Relaxed structures from a DFT study of N on O's site in HfSiO4 (I41/amd)

They can include metastable forms and reference structures, such as a clean host or a free molecule. Learned potentials proposed many of the starting structures, and made any amorphous part.

A periodic cell (Hf30NO119Si30, charge -1), relaxed in r2SCAN:
180
Lattice="9.8719 3.2906 8.956 3.2906 -9.8719 -8.956 -3.2906 9.8719 -8.956" pbc="T T T"
O -0.003 1.216 -16.002
Si -0.001 0.001 -14.929
O 1.218 -3.291 -14.512
O 1.214 -0.006 -13.854
Hf 3.29 0.001 -13.435
Si -0.005 3.287 -13.433
O 3.291 -2.076 -13.018
O 3.287 2.067 -13.01
O 0.004 2.06 -12.369
O -0.04 4.473 -12.333
Si 3.29 -3.29 -11.941
Hf 0 0 -11.941
Si 3.292 3.286 -11.937
O 2.076 -0.002 -11.526
O 4.507 0.001 -11.526
O -2.071 6.582 -11.546
O 2.073 -3.288 -10.869
O 4.506 -3.291 -10.868
O 2.078 3.29 -10.861
O 4.506 3.282 -10.858
Si 3.282 -6.584 -10.454
Si 3.292 0.001 -10.452
Hf -0.005 3.302 -10.451
Hf 6.58 3.292 -10.447
O 6.58 -1.214 -10.031
O -0.001 1.216 -10.035
O 6.578 1.215 -10.032
O 0.01 5.353 -10.016
O 3.283 -7.796 -9.374
O 3.287 -5.368 -9.384
O 3.292 -1.215 -9.382
O 3.291 1.212 -9.373
O 3.312 5.362 -9.347
Si 6.583 0.001 -8.955
Si 0.008 6.582 -8.967
Hf 3.282 -3.292 -8.946
Hf 3.289 3.286 -8.949
O 1.197 -3.289 -8.55
O 5.367 -3.291 -8.536
O 1.217 3.283 -8.533
O 5.367 3.286 -8.535
O 7.796 3.285 -8.537
O 5.364 -6.583 -7.882
O 1.211 0.003 -7.883
O 5.368 -0.001 -7.88
O 7.803 0.009 -7.887
O -1.207 6.582 -7.881
O 1.219 6.582 -7.876
Hf 3.288 -6.566 -7.466
Si 6.586 -3.291 -7.46
Hf 3.29 -0.018 -7.465
Si -0.001 3.289 -7.463
Si 6.582 3.285 -7.46
Hf 3.292 6.58 -7.454
O 3.252 -4.502 -7.079
O 3.252 -2.081 -7.079
O 3.291 2.071 -7.044
O 9.874 2.077 -7.049
O 3.288 4.502 -7.038
O 6.613 -4.519 -6.408
O 6.614 -2.063 -6.408
O 0 2.075 -6.387
O 6.581 2.072 -6.385
O 0.003 4.505 -6.389
O 6.582 4.502 -6.387
O 0.001 8.66 -6.388
Hf 6.578 -6.568 -5.964
Si 3.304 -3.292 -5.965
Hf 6.582 -0.015 -5.965
Si 3.289 3.284 -5.967
Hf 0.001 6.582 -5.977
Hf 6.582 6.583 -5.973
O 4.501 -6.578 -5.554
O 2.073 0.002 -5.557
O 4.503 -0.004 -5.554
O 8.662 0.009 -5.559
O 8.654 6.578 -5.557
O 2.075 6.581 -5.548
O 4.504 6.577 -5.55
O 2.022 -3.291 -4.944
N 4.514 -3.291 -4.852
O 8.666 -3.289 -4.888
O 2.074 3.289 -4.893
O 4.505 3.292 -4.893
O 8.656 3.287 -4.897
O 2.073 9.876 -4.894
Hf 6.499 -3.291 -4.466
Si 3.287 0.003 -4.478
Si 9.873 0.002 -4.481
Hf -0.005 3.291 -4.479
Hf 6.58 3.288 -4.479
Si 3.29 6.58 -4.474
O 6.6 -5.382 -4.058
O 6.601 -1.201 -4.06
O -0.002 1.216 -4.061
O 6.578 1.223 -4.055
O 0 5.367 -4.062
O 6.581 5.363 -4.061
O 6.575 7.79 -4.064
O 9.874 -5.371 -3.4
O 3.25 -1.183 -3.377
O 9.876 -1.21 -3.403
O 3.296 1.228 -3.412
O 9.872 1.217 -3.405
O 3.289 5.365 -3.4
O 3.289 7.797 -3.401
Hf 3.345 -3.291 -3.063
Hf 9.853 -3.29 -3.001
Si 6.583 0.004 -2.983
Hf 3.287 3.288 -2.982
Si 6.578 6.578 -2.986
Hf 3.297 9.872 -2.984
O 11.942 -3.294 -2.576
O 1.211 3.288 -2.57
O 5.365 3.293 -2.567
O 7.795 3.292 -2.568
O 5.366 9.873 -2.558
O 5.378 -3.291 -2.502
O 7.817 -3.292 -2.534
O 1.206 0.015 -1.904
O 5.368 -0.001 -1.906
O 7.796 0.007 -1.905
O 5.361 6.582 -1.913
O 7.786 6.568 -1.904
Si 6.607 -3.292 -1.465
Hf 3.286 -0.012 -1.495
Hf 9.87 -0.002 -1.492
Si 6.58 3.291 -1.492
Hf 3.286 6.581 -1.486
Si 6.602 9.874 -1.503
O 9.877 -4.511 -1.072
O 3.301 -2.061 -1.06
O 9.874 -2.075 -1.073
O 3.287 2.075 -1.078
O 9.868 2.077 -1.077
O 3.289 4.504 -1.073
O 6.603 -2.075 -0.391
O 6.582 2.077 -0.417
O 6.576 4.505 -0.417
O 6.593 8.659 -0.422
O 6.595 11.088 -0.421
Si 9.872 -3.293 -0.002
Hf 0.001 0.002 0.001
Hf 6.579 0 0.004
Si 3.288 3.287 0.001
Si 9.869 3.294 -0.002
Hf 6.579 6.583 0
O 2.074 0.007 0.421
O 4.507 0.009 0.424
O 8.648 0.002 0.415
O 4.504 6.582 0.406
O 8.655 6.576 0.42
O 8.661 -3.296 1.08
O 11.085 -3.293 1.075
O 4.506 3.28 1.072
O 8.653 3.297 1.073
Si 3.29 0.006 1.494
Si 9.863 0.001 1.492
Hf 6.578 3.294 1.493
Hf 6.587 9.872 1.485
O 6.579 -1.214 1.92
O 6.584 1.216 1.912
O 6.577 5.369 1.906
O 6.581 7.797 1.904
O 9.85 -1.219 2.559
O 3.287 1.218 2.573
O 9.85 1.22 2.559
Si 6.582 0.003 2.99
Hf 9.871 3.288 2.984
Si 6.573 6.583 2.987
O 5.368 3.281 3.4
O 7.795 3.295 3.401
O 7.803 6.583 4.049
O 7.792 0.003 4.068
Hf 9.883 0 4.482
Si 6.58 3.29 4.478
O 9.865 2.082 4.893
O 6.58 2.075 5.554
Si 9.869 3.293 5.971
O 8.653 3.288 7.047
